Relaxed structures from a DFT study of these cases:
- an O vacancy with added 2 H near the interface of amorphous HfO2 on amorphous InGa3Zn2O8
- an O vacancy near the interface of amorphous HfO2 on amorphous InGa3Zn2O8

They can include metastable forms and reference structures, such as a clean host or a free molecule. Learned potentials proposed many of the starting structures, and made any amorphous part.

A periodic cell (Ga30H2Hf40In10O159Zn20, charge +1, net moment 1 μB), relaxed in r2SCAN:
261
Lattice="11 0 0 0 11 0 0 0 25.96" pbc="T T T"
Ga 0.88 4.826 0.212
O 0.62 1.298 0.339
Ga 1.831 9.323 0.544
O 4.299 10.975 0.64
O 4.526 5.721 0.715
O 0.615 7.968 0.773
O 10.283 5.807 0.947
O 3.479 8.448 0.897
Zn 4.774 1.877 0.982
In 9.707 2.439 1.064
O 7.698 9.948 1.329
Zn 7.281 0.843 1.727
O 1.845 5.489 1.694
O 7.186 5.864 1.7
Zn 7.098 7.961 1.78
In 9.786 9.822 1.83
O 1.025 10.338 1.908
Ga 1.389 1.285 2.092
O 3.148 2.011 2.143
O 6.228 2.61 2.129
Zn 5.73 4.563 2.096
Ga 4.513 9.767 2.082
O 0.578 3.029 2.336
Ga 0.516 6.764 2.275
O 9.072 7.778 2.308
O 9.331 0.867 2.452
O 8.893 3.719 2.542
Ga 8.902 5.603 2.521
In 3.471 6.76 2.453
Zn 2.64 3.819 2.683
O 5.242 8.071 2.836
O 5.766 0.053 2.978
O 1.707 7.862 3.153
O 4.241 4.887 3.359
O 3.341 10.164 3.454
Zn 7.564 2.846 3.628
O 10.592 5.79 3.56
Zn 4.049 1.009 3.679
Ga 1.503 9.675 3.712
Ga 0.154 4.052 3.849
O 1.171 0.769 4.023
O 10.299 9.652 3.986
O 8.166 6.066 4.265
In 10.079 0.804 4.484
O 1.887 4.222 4.548
In 9.056 7.958 4.476
Ga 6.739 10.662 4.472
Ga 5.457 7.894 4.685
O 7.103 8.897 4.683
O 3.462 6.883 4.844
O 8.007 1.002 4.915
O 10.208 2.97 5.003
O 6.606 3.568 5.088
Ga 3.445 5.034 5.13
O 3.706 2.005 5.224
Ga 7.208 5.205 5.528
O 1.61 9.349 5.573
O 5.896 6.459 5.71
O 5.882 0.241 5.999
In 1.903 1.332 5.966
Ga 2.729 8.027 6.059
Zn 5.068 2.929 6.15
O 4.54 8.71 6.3
O 10.814 0.367 6.534
O 9.685 7.942 6.469
Zn 10.989 9.352 6.627
Ga 7.464 1.149 6.748
Ga 10.395 3.407 6.77
O 4.059 4.559 6.819
Ga 4.704 10.394 7.092
O 10.509 5.169 7.247
O 1.042 2.735 7.274
O 7.932 5.197 7.252
O 3.02 0.097 7.366
Zn 5.579 7.264 7.377
O 6.299 2.337 7.572
O 9.067 2.327 7.586
Ga 9.145 6.59 7.589
O 1.977 7.436 7.639
O 8.3 10.778 7.787
Ga 9.941 0.625 8.2
Zn 0.964 5.826 8.157
O 7.359 7.604 8.279
O 0.322 9.874 8.647
O 5.738 10.288 8.618
In 7.662 3.651 8.674
Ga 4.159 4.712 8.73
Ga 7.433 9.413 8.771
Ga 2.134 10.43 8.839
O 4.492 6.732 8.889
Zn 1.696 2.709 8.998
Zn 5.422 1.618 9.143
O 3.719 2.918 9.106
O 10.125 6.923 9.235
Ga 2.773 7.45 9.365
O 5.96 4.679 9.51
O 2.337 5.503 9.533
O 3.368 9.23 9.499
O 1.892 0.848 9.949
Ga 10.701 8.704 9.992
O 9.886 1.027 10.055
O 7.09 2.184 10.134
In 6.32 6.664 10.059
O 8.891 9.31 10.129
O 8.775 4.245 10.496
O 6.404 8.779 10.512
Ga 4.818 9.905 10.533
O 1.312 7.859 10.577
O 4.768 0.716 10.665
Ga 9.517 5.923 10.715
O 1.133 3.228 10.768
Ga 8.27 1.082 10.955
In 3.318 2.102 11.117
Zn 0.481 0.492 11.159
H 8.296 6.794 11.268
Ga 1.848 4.932 11.35
O 3.537 4.144 11.627
Ga 7.836 9.191 11.634
Zn 7.28 3.559 11.678
O 10.968 5.399 11.688
O 0.053 9.639 11.817
O 5.557 6.498 11.96
In 10.377 3.139 12.082
O 7.432 10.904 12.134
O 4.432 9.338 12.262
O 8.474 2.134 12.504
Ga 4.846 4.958 12.54
Ga 1.165 8.108 12.464
O 2.113 6.387 12.769
O 3.005 1.134 12.905
O 0.171 1.292 12.933
O 6.063 3.707 13.107
Zn 5.597 8.059 13.095
O 7.633 8.341 13.248
O 1.234 3.775 13.37
O 10.658 7.486 13.448
Zn 10.38 10.494 13.422
Zn 3.444 10.318 13.502
O 9.601 4.288 13.738
Hf 0.201 5.536 13.853
H 7.791 9.03 13.922
O 2.171 8.691 14.004
Hf 7.362 1 14.056
Hf 1.818 2.074 14.162
O 4.251 5.286 14.289
Hf 3.134 6.928 14.643
O 8.79 10.746 14.57
O 4.934 7.896 14.887
O 5.688 1.867 14.983
Zn 9.692 7.843 15.051
Hf 5.26 3.812 15.225
O 0.173 10.375 15.167
O 6.162 10.459 15.188
O 8.526 2.173 15.309
O 1.621 5.728 15.309
O 2.999 10.924 15.335
O 3.155 2.944 15.49
O 7 4.932 15.624
O 10.052 5.905 15.647
Hf 8.855 4.2 15.679
O 0.689 1.832 15.83
O 8.092 8.105 16.045
Hf 9.929 0.807 16.069
Hf 1.629 9.471 16.119
Hf 4.728 0.535 16.301
Hf 6.162 8.711 16.353
O 2.675 7.666 16.562
O 10.931 8.076 16.721
O 0.016 4.014 16.966
Hf 0.672 6.146 17.076
Hf 1.876 2.968 17.199
O 5.277 3.937 17.214
O 4.656 9.704 17.354
O 5.478 7.137 17.549
O 9.839 10.389 17.538
O 6.028 1.094 17.738
O 8.431 4.272 17.655
O 9.589 1.837 17.837
O 3.513 1.735 17.852
Hf 6.76 5.5 17.864
Hf 8.997 8.507 17.888
O 2.051 10.145 17.877
O 2.182 4.833 18.001
O 7.231 9.515 18.093
Hf 3.656 8.017 18.41
O 1.06 1.769 18.662
O 8.168 6.785 18.663
Hf 10.074 3.63 18.824
Hf 5.264 2.743 18.888
O 10.736 5.731 18.864
O 1.67 7.505 18.991
Hf 10.185 0.464 19.228
Hf 6.57 0.002 19.419
Hf 2.692 0.464 19.354
O 6.112 4.658 19.527
O 3.854 6.39 19.647
O 10.114 8.367 19.578
O 6.986 2.065 19.849
Hf 1.796 5.607 19.93
O 4.674 0.912 20.028
O 3.481 9.399 19.973
O 8.847 4.482 20.192
O 0.824 10.709 20.184
O 8.496 10.778 20.155
O 0.734 3.907 20.294
O 4.144 3.406 20.45
Hf 9.454 6.424 20.44
O 9.874 2.083 20.453
Hf 0.902 8.716 20.551
O 2.365 1.579 21.143
O 6.238 9.786 21.055
Hf 4.745 5.287 21.213
Hf 7.649 3.274 21.319
O 0.405 6.728 21.27
O 8.09 7.652 21.318
Hf 0.569 2.318 21.529
O 2.674 5.569 21.746
Hf 4.413 9.022 21.855
Hf 8.208 9.587 21.869
Hf 4.201 1.994 22.049
O 6.638 4.876 22.031
O 5.33 7.163 21.994
O 10.346 9.423 21.97
O 2.324 8.399 22.068
O 9.136 5.632 22.414
O 6.225 2.127 22.496
O 4.198 10.935 22.507
O 4.245 3.965 22.918
Hf 7.273 6.644 22.949
O 8.7 2.809 22.974
O 0.477 3.487 23.123
Hf 1.659 6.735 23.09
O 0.458 0.93 23.215
O 7.32 8.656 23.532
O 8.75 10.739 23.515
Hf 10.748 10.141 23.79
Hf 9.644 4.392 23.921
O 3.182 1.693 24.024
O 0.369 8.173 23.966
O 4.308 8.893 23.994
Hf 7.102 2.169 24.405
O 3.138 6.351 24.39
O 0.341 5.767 24.512
O 5.833 5.95 24.467
Hf 3.933 10.828 24.548
O 6.079 0.269 24.64
Hf 1.273 2.183 24.655
O 8.557 6.423 24.693
Hf 4.156 4.472 24.815
O 1.917 10.248 24.927
O 8.058 3.851 25.143
Hf 7.535 9.968 25.17
O 5.43 2.975 25.388
Hf 10.22 7.334 25.402
Hf 4.674 7.443 25.361
O 10.694 3.479 25.522
O 2.346 3.811 25.48
O 9.651 9.384 25.533
Zn 7.216 5.435 25.816
O 8.197 1.203 25.865
O 6.326 8.377 25.948

A periodic cell (Ga30H2Hf40In10O159Zn20, charge +1, net moment 1 μB), relaxed in r2SCAN:
261
Lattice="11 0 0 0 11 0 0 0 25.96" pbc="T T T"
Ga 0.86 4.857 0.186
O 0.622 1.335 0.361
Ga 1.812 9.357 0.538
O 4.516 5.744 0.714
O 4.285 10.987 0.652
O 0.549 8.039 0.801
O 10.264 5.835 0.945
O 3.45 8.458 0.899
Zn 4.762 1.89 0.974
In 9.732 2.433 1.077
O 7.682 9.968 1.322
Zn 7.271 0.853 1.721
O 1.827 5.504 1.676
O 7.175 5.862 1.698
Zn 7.075 7.968 1.778
In 9.774 9.822 1.822
O 1.025 10.362 1.921
Ga 1.393 1.286 2.117
O 6.213 2.61 2.129
Zn 5.711 4.569 2.067
Ga 4.496 9.766 2.085
O 3.148 2.018 2.165
Ga 0.501 6.771 2.265
O 9.034 7.784 2.313
O 0.583 3.024 2.373
In 3.461 6.761 2.444
O 9.326 0.864 2.469
O 8.889 3.716 2.532
Ga 8.893 5.599 2.508
Zn 2.62 3.833 2.682
O 5.226 8.067 2.845
O 5.762 0.045 2.994
O 1.7 7.85 3.156
O 4.237 4.887 3.355
O 3.33 10.154 3.463
Zn 7.556 2.856 3.604
O 10.582 5.788 3.553
Zn 4.045 0.999 3.683
Ga 1.49 9.656 3.72
Ga 0.159 4.058 3.88
O 10.306 9.631 3.974
O 1.163 0.74 4.058
O 8.164 6.036 4.268
In 10.076 0.779 4.501
In 9.062 7.933 4.47
Ga 6.733 10.621 4.477
O 1.896 4.255 4.553
Ga 5.448 7.849 4.695
O 7.096 8.854 4.682
O 3.469 6.883 4.855
O 8.016 0.93 4.953
O 10.221 2.942 5.01
O 6.613 3.521 5.09
Ga 3.469 5.031 5.14
O 3.69 1.923 5.268
Ga 7.212 5.162 5.524
O 1.623 9.326 5.592
O 5.874 6.39 5.694
O 5.874 0.187 6.01
In 1.913 1.181 6.007
Zn 5.074 2.857 6.147
Ga 2.76 8.018 6.096
O 4.577 8.661 6.34
O 9.742 7.872 6.431
O 10.808 0.288 6.57
Zn 0.012 9.286 6.684
Ga 7.448 1.069 6.773
Ga 10.449 3.355 6.779
O 4.073 4.482 6.812
Ga 4.738 10.336 7.142
O 10.527 5.113 7.229
O 1.068 2.621 7.277
O 7.921 5.171 7.257
Zn 5.673 7.201 7.387
O 3.03 10.978 7.415
O 6.312 2.294 7.572
O 9.097 2.284 7.577
Ga 9.122 6.579 7.581
O 2.043 7.416 7.686
O 8.299 10.719 7.811
Ga 9.915 0.592 8.21
Zn 0.934 5.859 8.176
O 7.409 7.629 8.2
In 7.707 3.593 8.653
Ga 4.196 4.604 8.722
O 0.37 9.754 8.689
O 5.763 10.342 8.666
O 4.554 6.612 8.852
Ga 7.444 9.371 8.852
Ga 2.175 10.277 8.898
Zn 1.759 2.562 8.989
Zn 5.44 1.558 9.185
O 3.742 2.821 9.154
O 10.205 6.851 9.163
Ga 2.873 7.352 9.411
O 2.369 5.415 9.514
O 5.975 4.539 9.557
O 3.466 9.141 9.573
O 1.942 0.721 9.973
O 9.876 0.93 10.049
Ga 10.725 8.593 10.04
O 7.177 2.05 10.071
In 6.27 6.574 10.175
O 8.928 9.203 10.18
O 8.9 4.175 10.463
O 6.441 8.775 10.52
O 1.391 7.789 10.602
Ga 4.875 9.883 10.634
O 1.09 3.079 10.722
Ga 9.573 5.926 10.719
O 4.848 0.708 10.798
H 7.981 6.511 10.89
Ga 8.291 0.966 11.029
Zn 0.471 0.411 11.131
In 3.281 1.955 11.222
Ga 1.821 4.741 11.249
Zn 7.187 3.504 11.485
O 3.475 4 11.699
O 0.07 5.327 11.685
Ga 7.909 8.95 11.732
O 4.973 6.669 11.818
O 0.138 9.577 11.899
In 10.243 3.16 12.017
O 7.65 10.708 12.243
O 4.563 9.392 12.382
O 8.284 2.13 12.513
Ga 4.641 5.063 12.538
Ga 1.307 8.079 12.474
H 9.987 7.425 12.653
O 10.909 1.275 12.779
O 2.751 0.915 12.94
O 6.221 4.197 12.902
O 2.176 6.371 12.914
O 7.659 7.824 13.127
Zn 5.675 8 13.128
O 1.255 3.664 13.364
O 10.654 7.441 13.369
Zn 10.38 10.414 13.486
Zn 3.526 10.245 13.651
O 9.69 4.292 13.757
Hf 0.378 5.457 13.872
Hf 7.357 0.876 14.1
Hf 1.458 1.855 14.129
O 2.124 8.664 14.103
O 4.359 5.257 14.414
O 5.654 2.089 14.675
Zn 8.461 6.859 14.669
O 8.903 10.728 14.7
Hf 3.224 6.947 14.758
O 4.981 7.968 14.936
Hf 5.889 4.086 14.987
O 0.566 10.95 15.09
O 6.107 10.666 15.262
O 8.344 2.179 15.354
O 7.49 5.188 15.422
O 1.726 5.649 15.414
O 2.873 2.37 15.532
O 3.343 10.579 15.548
O 0.088 2.411 15.622
O 10.156 5.939 15.58
Hf 9.323 4 15.818
Hf 9.867 0.883 16.106
Hf 4.573 1.059 16.113
O 7.903 7.932 16.157
Hf 1.572 9.521 16.169
Hf 6.143 8.93 16.459
O 2.701 7.723 16.615
O 0.008 8.157 16.687
O 5.541 4.007 16.969
O 0.015 4.184 17.129
Hf 0.728 6.28 17.104
Hf 1.816 3.067 17.169
O 5.46 7.225 17.538
O 10.153 10.431 17.487
O 5.93 1.246 17.596
O 8.469 4.351 17.623
Hf 9.147 8.546 17.717
Hf 6.866 5.695 17.804
O 9.479 1.891 17.875
O 3.513 1.988 17.909
O 7.515 9.777 17.871
O 2.176 10.144 17.895
O 2.238 4.877 18.042
O 4.957 9.745 17.98
O 1.03 1.784 18.476
Hf 3.679 8.124 18.464
O 8.251 6.914 18.667
Hf 5.302 2.91 18.778
Hf 10.03 3.702 18.919
O 10.753 5.828 18.904
O 1.649 7.557 18.978
Hf 10.069 0.462 19.246
Hf 6.407 10.989 19.228
Hf 2.682 0.556 19.32
O 6.063 4.853 19.387
O 10.137 8.506 19.525
O 3.832 6.525 19.711
O 6.924 2.15 19.774
Hf 1.776 5.666 19.937
O 4.634 0.97 19.986
O 3.234 9.473 20.102
O 8.364 10.854 20.122
O 8.803 4.586 20.219
O 0.775 10.849 20.173
O 0.716 3.931 20.29
O 4.229 3.481 20.426
Hf 9.465 6.553 20.438
O 9.851 2.134 20.451
Hf 0.965 8.826 20.526
O 6.144 9.789 20.938
O 2.359 1.68 21.103
Hf 4.739 5.359 21.194
Hf 7.621 3.28 21.297
O 0.409 6.837 21.263
O 8.056 7.726 21.306
Hf 0.546 2.331 21.541
O 2.647 5.602 21.753
Hf 8.108 9.666 21.812
Hf 4.366 9.076 21.867
O 10.282 9.511 21.926
Hf 4.214 2.044 21.994
O 6.64 4.924 21.967
O 5.306 7.213 22.021
O 2.283 8.463 22.154
O 9.145 5.729 22.434
O 6.234 2.159 22.488
O 4.209 10.994 22.509
O 8.708 2.842 22.94
O 4.246 3.998 22.897
Hf 7.247 6.699 22.935
O 0.47 3.516 23.122
Hf 1.625 6.785 23.085
O 0.435 0.959 23.214
O 7.232 8.72 23.496
O 8.678 10.789 23.494
Hf 10.669 10.176 23.748
Hf 9.637 4.426 23.888
O 3.163 1.74 24.011
O 0.304 8.217 23.954
O 4.287 8.948 24.006
Hf 7.104 2.206 24.403
O 5.8 5.977 24.45
O 3.105 6.381 24.396
O 0.312 5.809 24.515
Hf 3.916 10.884 24.55
O 6.062 0.322 24.669
Hf 1.262 2.204 24.658
O 8.497 6.529 24.707
Hf 4.14 4.494 24.791
O 1.914 10.297 24.937
O 8.022 3.925 25.072
Hf 7.495 9.981 25.155
Hf 4.641 7.471 25.343
O 5.417 3.007 25.392
Hf 10.183 7.373 25.399
O 10.667 3.507 25.517
O 2.326 3.839 25.47
O 9.601 9.426 25.514
Zn 7.188 5.488 25.801
O 8.199 1.269 25.878
O 6.299 8.392 25.953

A periodic cell (Ga30H2Hf40In10O159Zn20, charge +2), relaxed in r2SCAN:
261
Lattice="11 0 0 0 11 0 0 0 25.96" pbc="T T T"
Ga 0.862 4.854 0.188
O 0.622 1.333 0.362
Ga 1.812 9.357 0.535
O 4.517 5.741 0.716
O 4.284 10.986 0.652
O 0.544 8.045 0.811
O 10.268 5.834 0.949
O 3.45 8.457 0.899
Zn 4.761 1.888 0.968
In 9.732 2.429 1.071
O 7.687 9.962 1.322
Zn 7.271 0.848 1.715
O 1.828 5.502 1.681
O 7.179 5.859 1.696
Zn 7.079 7.963 1.766
In 9.78 9.815 1.818
O 1.031 10.361 1.925
Ga 1.398 1.287 2.112
O 6.211 2.61 2.127
Zn 5.707 4.569 2.052
Ga 4.498 9.764 2.08
O 3.152 2.017 2.167
Ga 0.506 6.773 2.269
O 9.036 7.783 2.313
O 0.589 3.023 2.376
In 3.464 6.758 2.434
O 9.332 0.857 2.464
O 8.898 3.712 2.535
Ga 8.901 5.596 2.498
Zn 2.621 3.831 2.683
O 5.229 8.062 2.84
O 5.767 0.043 2.991
O 1.708 7.846 3.166
O 4.24 4.881 3.358
O 3.342 10.151 3.47
Zn 7.546 2.865 3.59
O 10.588 5.79 3.559
Zn 4.052 1 3.677
Ga 1.504 9.657 3.715
Ga 0.162 4.059 3.876
O 10.308 9.623 3.99
O 1.169 0.74 4.06
O 8.174 6.029 4.265
In 10.079 0.781 4.484
In 9.055 7.929 4.463
Ga 6.736 10.609 4.469
O 1.896 4.248 4.57
Ga 5.446 7.838 4.685
O 7.093 8.844 4.695
O 3.484 6.878 4.855
O 8.022 0.91 4.954
O 10.224 2.944 5.011
O 6.627 3.506 5.104
Ga 3.473 5.024 5.138
O 3.697 1.927 5.266
Ga 7.219 5.155 5.513
O 1.635 9.333 5.595
O 5.892 6.39 5.697
O 5.883 0.167 6.013
In 1.918 1.196 6.002
Zn 5.072 2.866 6.142
Ga 2.756 8.01 6.082
O 4.572 8.649 6.348
O 9.714 7.874 6.45
O 10.806 0.292 6.553
Zn -0.001 9.293 6.63
Ga 7.452 1.047 6.764
Ga 10.444 3.332 6.778
O 4.082 4.498 6.828
Ga 4.742 10.324 7.138
O 7.944 5.148 7.245
O 1.062 2.615 7.298
O 10.54 5.087 7.277
O 3.05 0.002 7.42
Zn 5.646 7.195 7.375
O 6.296 2.265 7.568
O 9.085 2.253 7.563
Ga 9.165 6.531 7.564
O 2.035 7.391 7.668
O 8.3 10.687 7.817
Ga 9.925 0.567 8.196
Zn 0.987 5.803 8.173
O 7.381 7.554 8.292
In 7.687 3.554 8.619
Ga 4.204 4.638 8.742
O 0.376 9.787 8.66
O 5.76 10.279 8.675
Ga 7.453 9.345 8.85
O 4.547 6.623 8.866
Ga 2.183 10.325 8.897
Zn 1.75 2.64 9.012
Zn 5.405 1.552 9.169
O 3.753 2.865 9.167
O 10.187 6.853 9.189
Ga 2.85 7.366 9.391
O 6.035 4.594 9.584
O 2.368 5.445 9.562
O 3.434 9.15 9.591
O 1.919 0.772 9.962
O 9.862 0.906 10.035
Ga 10.741 8.632 9.995
O 7.133 2.036 10.067
In 6.321 6.615 10.127
O 8.944 9.149 10.194
O 8.893 4.076 10.394
O 6.468 8.75 10.533
Ga 9.553 5.782 10.585
O 1.354 7.806 10.571
Ga 4.879 9.872 10.621
O 1.088 3.162 10.742
O 4.792 0.695 10.756
Ga 8.287 0.985 11.013
H 8.188 6.535 11.034
Zn 0.462 0.421 11.118
In 3.27 1.986 11.226
Ga 1.819 4.817 11.354
Zn 7.163 3.472 11.475
O 3.494 4.021 11.705
O 10.957 5.38 11.681
Ga 7.909 9 11.744
O 5.138 6.645 11.834
O 0.112 9.586 11.878
In 10.246 3.16 12.042
O 7.613 10.738 12.222
Ga 1.282 8.085 12.436
O 4.623 9.392 12.382
O 8.308 2.133 12.498
Ga 4.702 5.048 12.525
O 10.931 1.281 12.768
O 2.126 6.333 12.817
O 2.756 0.93 12.939
O 6.249 4.154 12.927
H 9.815 7.686 13.008
O 7.779 7.832 13.119
Zn 5.735 8.004 13.149
O 1.221 3.702 13.341
O 10.683 7.477 13.383
Zn 10.405 10.444 13.484
Zn 3.543 10.25 13.623
O 9.654 4.29 13.772
Hf 0.3 5.49 13.875
O 2.157 8.644 14.029
Hf 7.346 0.879 14.106
Hf 1.465 1.886 14.127
O 4.343 5.258 14.383
O 5.636 2.078 14.69
Zn 8.392 6.8 14.731
Hf 3.221 6.955 14.732
O 8.906 10.732 14.672
O 4.999 7.944 14.925
Hf 5.847 4.074 15.011
O 0.58 10.954 15.079
O 6.114 10.658 15.257
O 8.332 2.166 15.356
O 7.452 5.169 15.446
O 1.689 5.699 15.373
O 2.87 2.379 15.532
O 3.345 10.562 15.523
O 0.077 2.411 15.602
O 10.112 5.936 15.588
Hf 9.311 3.976 15.841
Hf 9.867 0.874 16.096
Hf 4.565 1.04 16.129
O 7.897 7.95 16.156
Hf 1.581 9.52 16.165
Hf 6.135 8.933 16.472
O 2.723 7.732 16.586
O 0.013 8.156 16.682
O 5.51 4.003 16.984
O 0.015 4.184 17.119
Hf 0.726 6.283 17.108
Hf 1.815 3.064 17.18
O 5.459 7.226 17.546
O 10.138 10.43 17.479
O 5.93 1.242 17.597
O 8.458 4.346 17.631
Hf 9.145 8.544 17.721
Hf 6.856 5.689 17.825
O 9.485 1.901 17.855
O 3.506 1.972 17.907
O 7.502 9.767 17.881
O 2.158 10.155 17.88
O 2.237 4.883 18.022
O 4.935 9.756 17.963
O 1.021 1.781 18.478
Hf 3.678 8.115 18.463
O 8.246 6.91 18.664
Hf 5.293 2.899 18.791
Hf 10.034 3.706 18.925
O 10.749 5.822 18.9
O 1.649 7.548 18.956
Hf 10.073 0.471 19.237
Hf 6.413 10.993 19.238
Hf 2.682 0.548 19.329
O 6.062 4.839 19.402
O 10.138 8.496 19.52
O 3.83 6.519 19.71
O 6.923 2.142 19.776
Hf 1.779 5.663 19.938
O 4.633 0.971 19.987
O 3.228 9.47 20.09
O 8.373 10.853 20.118
O 8.804 4.585 20.221
O 0.771 10.842 20.166
O 0.725 3.926 20.281
O 9.852 2.137 20.444
O 4.215 3.479 20.428
Hf 9.464 6.552 20.442
Hf 0.961 8.822 20.523
O 6.145 9.79 20.935
O 2.356 1.672 21.102
Hf 4.737 5.355 21.204
Hf 7.617 3.28 21.299
O 0.414 6.832 21.254
O 8.054 7.725 21.302
Hf 0.545 2.329 21.544
O 2.646 5.6 21.754
Hf 8.113 9.665 21.81
Hf 4.365 9.073 21.867
O 10.288 9.501 21.924
Hf 4.21 2.043 22
O 6.64 4.923 21.974
O 5.304 7.213 22.021
O 2.284 8.459 22.146
O 9.149 5.733 22.435
O 6.23 2.16 22.487
O 4.207 10.991 22.505
O 8.709 2.843 22.936
O 4.246 3.998 22.898
Hf 7.249 6.701 22.936
O 0.473 3.517 23.12
Hf 1.627 6.783 23.087
O 0.436 0.959 23.212
O 7.234 8.721 23.493
O 8.684 10.787 23.49
Hf 10.674 10.173 23.746
Hf 9.639 4.425 23.887
O 3.165 1.74 24.009
O 0.311 8.215 23.958
O 4.285 8.946 24.002
Hf 7.103 2.205 24.401
O 3.105 6.379 24.397
O 0.314 5.807 24.518
O 5.801 5.977 24.451
Hf 3.918 10.883 24.547
O 6.063 0.321 24.667
Hf 1.264 2.203 24.658
O 8.5 6.53 24.708
Hf 4.139 4.493 24.792
O 1.913 10.299 24.936
O 8.027 3.921 25.074
Hf 7.499 9.981 25.152
Hf 4.642 7.472 25.338
O 5.419 3.007 25.393
Hf 10.186 7.372 25.399
O 10.669 3.505 25.516
O 2.328 3.835 25.474
O 9.604 9.425 25.511
Zn 7.191 5.485 25.798
O 8.198 1.266 25.877
O 6.298 8.396 25.95
